Relaxed structures from a DFT study of N on C's site at the C core of the basal 30° Shockley partial in SiC (P63mc)

They can include metastable forms and reference structures, such as a clean host or a free molecule. Learned potentials proposed many of the starting structures, and made any amorphous part.

The defect in the dipole's cell (C447NSi448, charge +1), relaxed in r2SCAN:
896
Lattice="19.1785 -20.1684 -0.681 18.2296 20.1684 0.7312 0 0 12.3107" pbc="T T T"
Si 20.814 -2.201 0.135
C 15.371 -0.333 0.07
Si 11.768 0.243 0.11
C 17.27 -17.957 0.189
Si 20.839 -17.333 0.196
C 20.889 -15.443 0.25
C 20.896 -5.353 0.244
Si 19.103 -4.729 0.229
C 19.051 -2.834 0.157
C 24.431 -2.801 0.19
Si 15.479 -2.22 0.186
Si 26.206 -2.143 0.205
C 15.552 -15.434 0.283
Si 19.116 -14.809 0.259
C 19.141 -12.913 0.29
C 24.502 -12.928 0.316
Si 15.586 -12.285 0.324
Si 20.927 -12.29 0.292
C 15.592 -10.401 0.323
C 20.932 -10.398 0.303
Si 17.369 -9.77 0.302
Si 22.714 -9.764 0.325
C 17.36 -7.877 0.284
C 22.706 -7.861 0.319
Si 15.58 -7.257 0.299
Si 20.918 -7.245 0.285
C 15.558 -5.373 0.27
Si 13.777 -4.749 0.31
Si 24.472 -4.7 0.281
C 13.728 -2.857 0.266
C 13.805 -12.902 0.363
C 10.258 -10.388 0.428
C 26.288 -10.404 0.386
Si 12.037 -9.768 0.376
C 12.032 -7.886 0.357
Si 10.255 -7.273 0.417
Si 26.284 -7.216 0.393
C 10.251 -5.397 0.427
C 26.28 -5.3 0.361
Si 10.235 -2.27 0.447
N 10.223 -0.507 0.433
Si 28.071 -9.771 0.451
C 28.067 -7.856 0.476
Si 8.483 -4.771 0.508
Si 29.896 -4.702 0.54
C 31.672 -5.35 0.594
C 8.488 -2.885 0.565
C 29.938 -2.8 0.597
C 3.225 -2.842 0.668
Si 5.006 -2.219 0.655
Si 31.754 -2.193 0.684
C 5.093 -0.325 0.748
Si 8.671 0.236 0.72
C 31.877 -0.296 0.829
Si 3.337 0.312 0.775
Si 35.422 0.322 0.833
Si 30.145 0.348 0.9
C 3.429 2.202 0.875
Si 7.049 2.785 0.948
C 8.845 2.107 1.008
C 30.202 2.244 1.021
Si 33.743 2.848 0.957
C 7.09 4.683 1.001
Si 5.304 5.336 0.968
Si 7.112 7.859 1.043
Si 28.483 2.977 1.142
Si 10.695 5.293 1.125
Si 32.02 5.379 1.067
C 10.689 7.209 1.125
C 28.49 4.828 1.164
Si 26.709 5.426 1.243
C 26.708 7.3 1.234
Si 12.471 7.85 1.206
Si 28.487 7.91 1.174
C 12.464 9.752 1.216
Si 24.926 10.404 1.23
C 24.93 12.285 1.226
Si 12.473 12.921 1.247
C 24.999 2.254 1.323
C 12.494 4.673 1.255
C 23.182 4.754 1.326
Si 16.075 5.348 1.326
Si 21.402 5.375 1.345
C 16.052 7.244 1.283
C 21.384 7.266 1.311
Si 17.827 7.876 1.305
Si 23.153 7.901 1.287
C 17.818 9.765 1.293
C 23.15 9.779 1.268
Si 14.248 10.388 1.262
Si 19.596 10.4 1.294
C 14.253 12.291 1.282
C 19.603 12.293 1.301
Si 17.827 12.915 1.309
Si 23.159 12.912 1.272
C 17.852 14.805 1.34
C 23.176 14.795 1.303
Si 16.082 15.438 1.337
Si 21.412 15.433 1.339
C 14.337 2.185 1.421
C 19.706 2.215 1.431
Si 12.514 2.773 1.353
Si 17.914 2.836 1.426
Si 23.221 2.868 1.377
C 17.865 4.725 1.358
C 16.131 17.335 1.397
Si 17.924 17.964 1.416
C 23.345 -0.297 1.536
Si 19.803 0.321 1.536
Si 25.071 0.356 1.45
C 18.001 19.859 1.494
C 18.054 -0.322 1.569
Si 14.458 0.292 1.599
C 19.932 -17.959 1.72
Si 18.169 -17.328 1.737
C 16.391 -2.846 1.725
C 21.731 -2.823 1.697
Si 18.147 -2.211 1.683
Si 23.499 -2.184 1.694
C 12.694 -0.36 1.692
C 18.216 -15.439 1.792
Si 16.449 -14.803 1.822
Si 21.792 -14.814 1.799
C 21.818 -12.915 1.829
Si 18.253 -12.289 1.834
C 18.26 -10.401 1.839
Si 20.039 -9.768 1.839
C 14.697 -7.883 1.847
C 20.031 -7.871 1.825
Si 18.247 -7.253 1.816
C 18.225 -5.364 1.78
C 23.582 -5.335 1.821
Si 16.44 -4.739 1.79
Si 21.781 -4.72 1.776
C 27.206 -2.72 1.82
Si 12.838 -2.24 1.815
C 16.471 -12.912 1.853
Si 12.925 -12.272 1.913
Si 23.607 -12.295 1.852
C 12.928 -10.396 1.906
C 23.61 -10.397 1.87
Si 14.704 -9.771 1.867
Si 25.394 -9.762 1.915
C 25.388 -7.849 1.921
Si 12.917 -7.268 1.884
Si 23.597 -7.233 1.862
C 12.902 -5.387 1.868
Si 27.191 -4.659 1.905
Si 9.365 -9.77 1.975
C 9.363 -7.894 1.961
Si 7.59 -7.271 2.025
Si 28.966 -7.227 2.033
C 28.975 -5.318 2.048
Si 11.124 -4.769 1.958
C 11.089 -2.87 1.983
C 7.597 -5.396 2.05
Si 5.836 -4.749 2.112
Si 7.646 -2.251 2.145
Si 29.051 -2.164 2.137
Si 32.583 -4.725 2.156
C 5.867 -2.857 2.175
C 32.632 -2.825 2.222
Si 2.35 -2.208 2.218
Si 34.434 -2.202 2.263
C 7.772 -0.361 2.251
C 2.424 -0.313 2.293
Si 0.67 0.319 2.314
Si 6.003 0.291 2.303
C 29.274 -0.293 2.443
C 34.521 -0.306 2.361
Si 32.768 0.331 2.393
Si 27.637 0.552 2.355
Si 4.341 2.823 2.435
C 6.118 2.179 2.454
C 32.847 2.22 2.491
C 4.393 4.715 2.49
Si 9.78 2.725 2.63
Si 31.1 2.867 2.559
C 9.791 4.644 2.63
C 31.126 4.752 2.612
Si 8.001 5.308 2.564
C 8.008 7.221 2.587
C 27.621 2.37 2.708
Si 29.373 5.423 2.693
C 29.376 7.296 2.705
Si 9.793 7.847 2.654
C 9.787 9.754 2.68
Si 11.569 10.39 2.745
Si 25.852 2.925 2.828
C 25.828 4.793 2.802
Si 13.394 5.324 2.796
Si 24.052 5.401 2.848
C 13.374 7.228 2.758
C 24.043 7.283 2.824
Si 15.153 7.864 2.81
Si 20.492 7.886 2.848
Si 25.817 7.908 2.78
C 15.143 9.758 2.806
C 20.486 9.771 2.831
C 25.816 9.78 2.761
Si 16.925 10.394 2.83
Si 22.262 10.405 2.812
C 11.569 12.3 2.771
C 16.931 12.291 2.843
C 22.268 12.292 2.813
Si 15.153 12.914 2.83
Si 20.495 12.916 2.841
C 11.605 2.127 2.895
C 22.359 2.23 2.936
Si 15.238 2.822 2.946
C 15.191 4.712 2.866
C 20.528 4.736 2.895
Si 18.744 5.361 2.89
C 18.721 7.255 2.85
C 15.178 14.808 2.861
C 20.517 14.803 2.872
Si 18.75 15.436 2.888
C 18.795 17.331 2.945
C 26.061 -0.246 3.011
C 17.039 2.206 2.975
Si 20.575 2.849 2.955
C 15.416 -0.336 3.128
C 20.706 -0.311 3.097
Si 17.155 0.311 3.088
Si 22.45 0.337 3.054
C 19.053 -2.834 3.237
Si 20.815 -2.2 3.214
C 17.27 -17.957 3.267
Si 20.835 -17.331 3.273
C 20.887 -15.441 3.327
Si 19.114 -14.808 3.337
C 15.568 -5.379 3.346
C 20.897 -5.353 3.322
Si 19.105 -4.729 3.307
C 13.756 -2.874 3.332
C 24.449 -2.788 3.266
Si 15.499 -2.224 3.257
Si 26.235 -2.125 3.286
Si 11.792 0.242 3.28
C 15.553 -15.434 3.361
C 13.806 -12.903 3.441
C 19.141 -12.913 3.368
C 24.499 -12.923 3.393
Si 15.587 -12.287 3.4
Si 20.926 -12.29 3.369
C 15.593 -10.404 3.4
C 20.932 -10.398 3.381
Si 17.371 -9.772 3.379
Si 22.714 -9.765 3.403
C 12.034 -7.895 3.434
C 17.364 -7.88 3.361
C 22.706 -7.862 3.397
Si 15.585 -7.263 3.376
Si 20.918 -7.245 3.363
C 26.283 -5.3 3.436
Si 13.789 -4.763 3.384
Si 24.478 -4.693 3.357
C 10.256 -10.39 3.506
C 26.288 -10.404 3.463
Si 12.037 -9.774 3.452
Si 28.071 -9.771 3.528
Si 10.252 -7.29 3.489
Si 26.285 -7.215 3.469
C 10.248 -5.424 3.497
C 28.067 -7.856 3.553
Si 8.477 -4.791 3.591
Si 29.895 -4.706 3.621
Si 10.234 -2.325 3.606
C 31.673 -5.351 3.672
C 8.475 -2.918 3.657
C 3.216 -2.844 3.743
C 29.937 -2.805 3.685
Si 4.993 -2.22 3.73
Si 31.753 -2.191 3.768
C 5.066 -0.326 3.81
Si 3.321 0.314 3.843
C 31.866 -0.294 3.924
Si 8.586 0.26 3.867
Si 35.425 0.322 3.912
Si 30.123 0.357 3.98
C 3.424 2.204 3.952
Si 7.034 2.803 4.03
Si 33.744 2.848 4.034
Si 5.299 5.343 4.046
C 8.81 2.137 4.096
C 30.211 2.241 4.105
C 7.081 4.695 4.08
Si 32.022 5.378 4.144
Si 7.111 7.859 4.12
C 10.218 -0.512 4.157
Si 28.489 2.937 4.22
C 28.486 4.803 4.248
Si 10.7 5.295 4.199
C 10.691 7.211 4.201
C 12.504 4.686 4.327
Si 26.711 5.419 4.321
C 26.709 7.295 4.312
Si 12.473 7.851 4.282
Si 28.487 7.909 4.252
C 12.465 9.753 4.293
C 23.15 9.778 4.346
Si 14.249 10.388 4.339
Si 24.926 10.403 4.307
C 24.929 12.283 4.302
Si 12.473 12.92 4.324
Si 23.158 12.91 4.349
C 25.002 2.265 4.398
Si 12.539 2.792 4.419
C 17.865 4.725 4.436
C 23.182 4.755 4.403
Si 16.076 5.349 4.404
Si 21.402 5.375 4.422
C 16.052 7.245 4.361
C 21.384 7.266 4.389
Si 17.827 7.876 4.382
Si 23.152 7.899 4.364
C 17.818 9.765 4.371
Si 19.596 10.4 4.372
C 14.253 12.291 4.359
C 19.603 12.293 4.379
Si 17.828 12.915 4.387
C 17.852 14.805 4.418
C 23.173 14.792 4.379
Si 16.082 15.437 4.415
Si 21.409 15.432 4.416
Si 25.116 0.382 4.509
C 14.361 2.189 4.491
C 19.707 2.216 4.509
Si 17.916 2.837 4.504
Si 23.22 2.871 4.453
C 16.132 17.334 4.475
Si 17.924 17.964 4.494
C 23.378 -0.289 4.607
Si 19.803 0.321 4.617
C 18.003 19.859 4.573
C 12.854 -0.373 4.73
C 18.054 -0.32 4.652
Si 14.543 0.295 4.652
C 19.932 -17.959 4.799
Si 18.169 -17.328 4.816
C 16.394 -2.845 4.807
C 21.737 -2.818 4.773
Si 18.149 -2.209 4.763
Si 23.508 -2.179 4.768
C 18.215 -15.439 4.871
Si 16.449 -14.803 4.9
Si 21.79 -14.811 4.877
C 16.471 -12.912 4.932
C 21.817 -12.913 4.907
Si 18.253 -12.289 4.912
Si 23.606 -12.294 4.93
C 18.26 -10.402 4.918
C 23.61 -10.396 4.949
Si 14.709 -9.778 4.945
Si 20.039 -9.768 4.917
C 14.708 -7.896 4.924
C 20.031 -7.872 4.903
Si 18.248 -7.253 4.895
Si 23.598 -7.232 4.939
C 12.932 -5.424 4.943
C 18.227 -5.365 4.858
C 23.584 -5.334 4.896
Si 16.442 -4.74 4.869
Si 21.783 -4.717 4.854
C 27.198 -2.731 4.903
Si 12.88 -2.267 4.875
Si 12.926 -12.273 4.991
C 12.929 -10.398 4.984
Si 25.394 -9.762 4.992
C 9.363 -7.897 5.042
C 25.388 -7.848 4.998
Si 12.932 -7.29 4.961
Si 11.157 -4.844 5.019
Si 27.188 -4.666 4.983
C 11.174 -3.015 5.021
Si 9.364 -9.772 5.054
Si 7.588 -7.277 5.104
Si 28.966 -7.23 5.111
C 7.59 -5.406 5.13
C 28.973 -5.322 5.127
Si 5.829 -4.755 5.188
Si 32.584 -4.726 5.234
C 5.843 -2.869 5.25
Si 7.604 -2.251 5.21
Si 29.024 -2.166 5.21
C 32.635 -2.828 5.299
Si 2.35 -2.208 5.297
Si 34.436 -2.202 5.341
C 7.613 -0.359 5.318
C 2.428 -0.313 5.375
C 34.527 -0.306 5.439
Si 0.671 0.319 5.395
Si 5.926 0.302 5.381
C 29.169 -0.268 5.487
Si 32.778 0.332 5.464
C 6.099 2.188 5.532
Si 4.332 2.832 5.514
C 32.851 2.221 5.57
Si 31.107 2.87 5.634
C 4.388 4.721 5.568
Si 8.004 5.309 5.639
Si 9.801 2.737 5.691
C 9.798 4.651 5.705
C 31.128 4.753 5.69
C 8.009 7.222 5.664
Si 9.793 7.848 5.731
C 27.596 2.361 5.784
Si 29.374 5.423 5.765
C 13.375 7.231 5.837
C 29.376 7.295 5.78
C 9.787 9.755 5.757
C 25.815 9.778 5.838
Si 11.57 10.39 5.823
C 11.57 12.3 5.849
C 10.251 -0.521 5.911
C 11.643 2.153 5.948
Si 25.83 2.934 5.91
C 15.191 4.714 5.945
C 25.824 4.796 5.882
Si 13.395 5.329 5.875
Si 24.048 5.403 5.926
C 18.721 7.255 5.929
C 24.042 7.284 5.901
Si 15.154 7.865 5.888
Si 20.492 7.886 5.926
Si 25.816 7.907 5.857
C 15.144 9.759 5.884
C 20.486 9.771 5.909
Si 16.925 10.394 5.907
Si 22.262 10.404 5.89
C 16.932 12.291 5.921
C 22.268 12.292 5.892
Si 15.154 12.913 5.908
Si 20.495 12.916 5.919
C 15.179 14.807 5.939
Si 27.615 0.551 5.999
C 22.36 2.231 6.013
Si 15.241 2.824 6.024
Si 20.574 2.849 6.033
C 20.528 4.736 5.973
Si 18.743 5.361 5.968
C 20.517 14.802 5.95
Si 18.75 15.436 5.967
C 18.795 17.331 6.024
C 25.991 -0.276 6.099
Si 22.457 0.339 6.126
C 17.041 2.207 6.055
C 15.418 -0.332 6.224
C 20.711 -0.31 6.173
Si 11.883 0.263 6.176
Si 17.157 0.312 6.179
C 17.27 -17.957 6.346
C 19.054 -2.832 6.316
C 24.439 -2.796 6.346
Si 15.501 -2.221 6.34
Si 20.817 -2.199 6.293
Si 20.835 -17.331 6.352
C 15.553 -15.434 6.44
C 20.887 -15.441 6.405
Si 19.115 -14.808 6.415
C 19.141 -12.913 6.446
Si 20.926 -12.289 6.448
C 17.365 -7.88 6.44
Si 20.918 -7.245 6.441
C 15.569 -5.378 6.425
C 20.898 -5.352 6.399
Si 19.105 -4.729 6.386
Si 24.473 -4.7 6.436
C 13.758 -2.871 6.418
Si 26.218 -2.156 6.37
C 13.806 -12.903 6.52
C 24.502 -12.927 6.471
Si 15.587 -12.287 6.48
C 15.594 -10.405 6.481
C 20.932 -10.398 6.459
C 26.288 -10.404 6.541
Si 12.038 -9.775 6.532
Si 17.371 -9.772 6.458
Si 22.714 -9.764 6.48
C 12.035 -7.896 6.512
C 22.707 -7.861 6.474
Si 15.586 -7.263 6.454
Si 26.284 -7.217 6.548
C 26.281 -5.301 6.515
Si 13.789 -4.762 6.462
Si 10.26 -2.329 6.491
C 10.257 -10.39 6.585
Si 28.071 -9.771 6.607
C 28.067 -7.856 6.632
Si 10.253 -7.292 6.572
C 10.249 -5.427 6.573
C 31.672 -5.35 6.75
Si 8.482 -4.786 6.656
Si 29.895 -4.705 6.695
C 8.491 -2.908 6.699
C 3.216 -2.845 6.824
C 29.935 -2.8 6.751
Si 4.993 -2.221 6.81
Si 31.753 -2.196 6.84
Si 8.67 0.24 6.768
C 5.061 -0.327 6.909
Si 3.318 0.314 6.936
C 31.87 -0.297 6.984
Si 35.423 0.322 6.992
Si 30.147 0.359 7.048
C 3.423 2.204 7.032
Si 7.052 2.786 7.098
Si 33.744 2.848 7.114
Si 5.304 5.338 7.122
C 8.851 2.112 7.151
C 30.207 2.246 7.177
C 7.091 4.684 7.154
Si 32.021 5.378 7.224
Si 7.112 7.859 7.197
Si 28.493 2.97 7.301
C 28.487 4.819 7.321
Si 10.699 5.298 7.277
C 10.69 7.213 7.28
Si 28.487 7.908 7.33
C 12.502 4.691 7.407
Si 26.707 5.425 7.401
C 16.051 7.245 7.439
C 26.708 7.297 7.39
Si 12.473 7.851 7.361
Si 23.152 7.9 7.442
C 12.465 9.753 7.371
C 17.818 9.765 7.449
C 23.149 9.777 7.424
Si 14.249 10.388 7.417
Si 19.596 10.4 7.45
Si 24.926 10.401 7.386
C 14.253 12.291 7.437
C 24.929 12.281 7.382
Si 12.473 12.92 7.402
Si 23.158 12.909 7.428
C 24.994 2.259 7.48
Si 12.536 2.799 7.492
Si 23.213 2.872 7.534
C 17.864 4.726 7.515
C 23.181 4.755 7.482
Si 16.074 5.349 7.483
Si 21.4 5.376 7.501
C 21.383 7.266 7.467
Si 17.826 7.876 7.461
C 19.603 12.293 7.458
Si 17.828 12.915 7.465
C 17.852 14.805 7.496
C 23.173 14.791 7.459
Si 16.082 15.437 7.494
Si 21.409 15.431 7.495
Si 25.069 0.37 7.615
C 14.351 2.192 7.568
C 19.705 2.216 7.587
Si 17.914 2.837 7.584
C 16.131 17.334 7.554
Si 17.924 17.964 7.574
C 18.053 -0.32 7.736
C 23.352 -0.297 7.694
Si 14.484 0.299 7.726
Si 19.801 0.321 7.697
C 18.002 19.859 7.654
Si 18.147 -2.209 7.844
C 12.734 -0.355 7.781
C 19.932 -17.959 7.877
Si 18.17 -17.328 7.894
C 18.216 -15.439 7.949
C 18.225 -5.364 7.937
Si 16.44 -4.738 7.948
Si 21.781 -4.719 7.933
C 16.391 -2.844 7.889
C 21.733 -2.821 7.854
Si 12.844 -2.242 7.94
Si 23.501 -2.185 7.851
Si 16.449 -14.803 7.979
Si 21.793 -14.814 7.954
C 16.471 -12.912 8.01
C 21.819 -12.916 7.985
Si 18.253 -12.289 7.991
Si 23.607 -12.295 8.007
C 18.26 -10.401 7.996
C 23.61 -10.397 8.026
Si 14.705 -9.772 8.022
Si 20.039 -9.768 7.995
C 14.699 -7.884 8.002
C 20.031 -7.871 7.981
Si 12.92 -7.271 8.037
Si 18.247 -7.252 7.973
Si 23.597 -7.233 8.018
C 12.907 -5.392 8.019
C 23.582 -5.334 7.977
C 27.201 -2.73 7.98
Si 12.925 -12.272 8.07
C 12.928 -10.397 8.063
Si 9.365 -9.769 8.134
Si 25.394 -9.763 8.07
C 9.364 -7.894 8.123
C 25.388 -7.849 8.077
Si 11.13 -4.78 8.083
Si 27.189 -4.668 8.062
C 11.103 -2.891 8.068
Si 7.59 -7.274 8.181
Si 28.966 -7.229 8.188
C 7.597 -5.4 8.204
C 28.975 -5.319 8.204
Si 5.837 -4.75 8.263
Si 32.582 -4.724 8.312
C 5.87 -2.859 8.321
Si 7.652 -2.255 8.273
Si 29.038 -2.176 8.286
C 32.629 -2.824 8.378
Si 2.351 -2.208 8.376
Si 34.432 -2.202 8.419
C 7.78 -0.364 8.35
Si 6.009 0.291 8.436
C 2.425 -0.313 8.459
C 34.516 -0.306 8.518
Si 0.671 0.319 8.476
Si 32.763 0.332 8.55
C 29.227 -0.286 8.565
Si 27.609 0.55 8.649
C 6.124 2.178 8.604
C 32.845 2.22 8.648
Si 4.345 2.822 8.588
C 4.394 4.714 8.645
Si 31.101 2.869 8.719
Si 8.003 5.308 8.716
C 8.008 7.221 8.742
Si 9.792 2.73 8.768
C 9.793 4.647 8.781
C 31.125 4.752 8.768
Si 9.793 7.848 8.809
C 9.787 9.755 8.835
C 27.607 2.36 8.858
Si 29.372 5.422 8.85
C 13.374 7.229 8.917
C 29.376 7.295 8.86
Si 25.816 7.908 8.936
C 25.816 9.78 8.917
Si 11.57 10.39 8.901
C 11.569 12.3 8.927
C 11.628 2.16 9.024
Si 25.834 2.93 8.992
C 15.188 4.712 9.024
C 25.826 4.794 8.959
Si 13.391 5.325 8.957
Si 18.742 5.362 9.047
Si 24.049 5.403 9.005
C 18.72 7.255 9.007
C 24.043 7.284 8.979
Si 15.153 7.864 8.967
Si 20.492 7.887 9.004
C 15.143 9.758 8.962
C 20.486 9.771 8.987
Si 16.925 10.394 8.985
Si 22.261 10.405 8.968
C 16.931 12.291 8.999
C 22.268 12.292 8.97
Si 15.153 12.914 8.986
Si 20.496 12.916 8.997
C 15.177 14.808 9.017
C 20.517 14.802 9.029
Si 18.75 15.436 9.045
C 17.032 2.205 9.134
C 22.354 2.231 9.092
Si 15.232 2.822 9.105
Si 20.571 2.85 9.112
C 20.526 4.737 9.052
C 18.796 17.331 9.103
C 26.047 -0.254 9.177
Si 22.441 0.337 9.211
C 15.377 -0.331 9.296
C 20.699 -0.312 9.252
Si 11.825 0.283 9.282
Si 17.134 0.311 9.252
C 17.27 -17.956 9.423
Si 20.841 -17.334 9.428
C 19.05 -2.833 9.395
C 24.447 -2.789 9.424
Si 15.481 -2.219 9.415
Si 20.812 -2.2 9.372
C 15.553 -15.433 9.516
C 20.89 -15.443 9.483
Si 19.116 -14.809 9.492
C 19.142 -12.914 9.524
C 24.5 -12.925 9.548
Si 20.927 -12.29 9.525
C 20.932 -10.398 9.537
Si 17.369 -9.77 9.535
C 17.361 -7.877 9.517
Si 15.581 -7.258 9.531
Si 20.917 -7.245 9.519
C 15.559 -5.372 9.502
C 20.896 -5.353 9.478
Si 13.777 -4.75 9.539
Si 19.103 -4.729 9.464
Si 24.477 -4.696 9.514
C 13.729 -2.858 9.489
Si 26.231 -2.139 9.452
C 13.806 -12.902 9.597
Si 15.587 -12.285 9.557
C 15.592 -10.401 9.557
C 26.288 -10.404 9.619
Si 12.037 -9.769 9.609
Si 22.714 -9.765 9.558
C 12.033 -7.887 9.589
C 22.706 -7.862 9.552
Si 10.256 -7.273 9.646
Si 26.284 -7.217 9.626
C 26.281 -5.302 9.593
C 10.232 -0.501 9.61
C 10.257 -10.387 9.663
Si 28.071 -9.771 9.684
C 28.067 -7.856 9.709
C 10.253 -5.396 9.65
Si 8.477 -4.783 9.739
Si 10.234 -2.324 9.651
C 31.67 -5.348 9.828
Si 29.892 -4.702 9.777
C 8.478 -2.913 9.792
C 29.929 -2.795 9.838
C 3.226 -2.842 9.898
Si 5.009 -2.22 9.882
Si 31.746 -2.19 9.922
C 5.102 -0.326 9.967
Si 3.341 0.311 10.002
Si 8.637 0.27 9.971
C 31.844 -0.292 10.072
Si 35.423 0.322 10.068
C 3.433 2.201 10.107
Si 30.098 0.366 10.155
C 8.831 2.139 10.242
Si 7.045 2.799 10.18
Si 33.744 2.849 10.191
C 7.086 4.692 10.232
Si 5.302 5.34 10.2
C 30.2 2.246 10.258
Si 32.022 5.379 10.301
Si 7.112 7.858 10.275
Si 28.476 2.937 10.392
C 28.483 4.803 10.399
Si 10.696 5.294 10.355
C 10.689 7.21 10.358
Si 12.471 7.85 10.44
Si 28.487 7.912 10.407
C 12.464 9.752 10.449
C 12.495 4.681 10.49
Si 26.709 5.422 10.479
C 16.051 7.244 10.517
C 21.384 7.267 10.544
C 26.709 7.297 10.468
Si 17.826 7.876 10.539
Si 23.152 7.901 10.52
C 17.817 9.765 10.527
C 23.15 9.779 10.501
Si 14.248 10.388 10.495
Si 19.596 10.4 10.527
Si 24.927 10.405 10.463
C 14.252 12.291 10.515
C 19.603 12.293 10.535
C 24.931 12.286 10.46
Si 12.472 12.921 10.48
Si 17.827 12.915 10.543
Si 23.16 12.912 10.505
C 23.177 14.795 10.535
C 24.993 2.262 10.554
Si 12.521 2.784 10.58
Si 23.216 2.871 10.61
C 17.862 4.724 10.593
C 23.18 4.756 10.559
Si 16.073 5.347 10.561
Si 21.401 5.376 10.578
C 17.852 14.805 10.574
Si 16.082 15.437 10.571
Si 21.413 15.433 10.572
C 16.132 17.334 10.63
Si 25.094 0.374 10.681
C 14.339 2.189 10.651
C 19.701 2.215 10.666
Si 17.909 2.835 10.662
Si 17.924 17.964 10.651
C 18.002 19.859 10.731
C 18.037 -0.321 10.81
C 23.358 -0.29 10.753
Si 14.464 0.296 10.821
Si 19.792 0.32 10.773
C 21.733 -2.821 10.928
Si 18.139 -2.21 10.919
Si 23.501 -2.178 10.924
C 12.714 -0.355 10.9
C 19.935 -17.96 10.953
Si 18.171 -17.329 10.971
C 18.216 -15.44 11.026
Si 21.793 -14.814 11.032
C 18.221 -5.363 11.014
Si 16.433 -4.736 11.025
Si 21.782 -4.719 11.009
C 16.379 -2.842 10.964
Si 12.839 -2.24 11.031
Si 16.449 -14.803 11.056
C 16.471 -12.911 11.087
C 21.819 -12.915 11.063
Si 12.925 -12.27 11.146
Si 18.253 -12.289 11.068
Si 23.607 -12.296 11.086
C 12.927 -10.393 11.14
C 18.259 -10.401 11.073
C 23.61 -10.397 11.104
Si 14.704 -9.77 11.1
Si 20.039 -9.768 11.072
Si 25.394 -9.763 11.148
C 14.698 -7.883 11.08
C 20.029 -7.871 11.059
Si 12.92 -7.267 11.116
Si 18.245 -7.252 11.05
Si 23.597 -7.233 11.094
C 12.907 -5.389 11.099
C 23.582 -5.336 11.052
Si 27.188 -4.665 11.14
C 27.195 -2.733 11.059
Si 9.366 -9.764 11.21
C 9.367 -7.884 11.198
C 25.388 -7.849 11.154
Si 11.131 -4.778 11.183
C 11.106 -2.901 11.196
Si 7.59 -7.269 11.261
Si 28.966 -7.229 11.266
C 7.597 -5.395 11.288
C 28.973 -5.32 11.282
Si 5.836 -4.749 11.344
Si 32.583 -4.724 11.389
C 5.864 -2.86 11.405
Si 7.636 -2.245 11.36
Si 29.02 -2.152 11.373
C 32.633 -2.826 11.452
Si 2.358 -2.208 11.452
Si 34.434 -2.202 11.494
C 7.722 -0.354 11.48
C 2.44 -0.313 11.529
Si 0.678 0.318 11.549
Si 5.987 0.296 11.532
C 34.521 -0.306 11.589
Si 32.77 0.333 11.619
C 29.154 -0.26 11.655
C 6.116 2.183 11.685
C 32.846 2.222 11.723
Si 4.343 2.826 11.668
C 4.393 4.716 11.723
Si 31.099 2.869 11.794
C 31.126 4.753 11.844
Si 8.001 5.309 11.795
C 8.007 7.221 11.82
C 27.588 2.373 11.935
Si 9.784 2.737 11.851
C 9.791 4.649 11.863
Si 29.373 5.425 11.92
C 29.377 7.298 11.933
Si 9.792 7.846 11.888
C 9.787 9.754 11.913
C 25.821 4.8 12.037
Si 13.389 5.321 12.035
C 13.373 7.226 11.995
Si 15.152 7.863 12.044
Si 25.817 7.91 12.012
C 15.143 9.758 12.04
C 25.817 9.783 11.994
Si 11.569 10.39 11.978
Si 22.262 10.406 12.045
C 11.569 12.3 12.004
C 22.269 12.294 12.047
C 11.6 2.126 12.116
Si 25.833 2.935 12.063
C 15.186 4.71 12.102
C 20.528 4.736 12.128
Si 18.744 5.361 12.123
Si 24.048 5.405 12.082
C 18.721 7.255 12.084
C 24.042 7.287 12.057
Si 20.493 7.887 12.081
C 20.486 9.772 12.065
Si 16.924 10.393 12.063
C 16.931 12.291 12.076
Si 15.153 12.914 12.063
Si 20.496 12.917 12.074
C 15.178 14.808 12.094
C 20.519 14.804 12.106
Si 18.752 15.437 12.122
C 25.948 -0.285 12.217
C 17.029 2.205 12.212
C 22.359 2.23 12.169
Si 15.227 2.819 12.185
Si 20.574 2.849 12.188
C 18.8 17.332 12.179
C 20.706 -0.312 12.325
Si 17.13 0.31 12.333
Si 22.451 0.337 12.279
Si 27.587 0.556 12.295
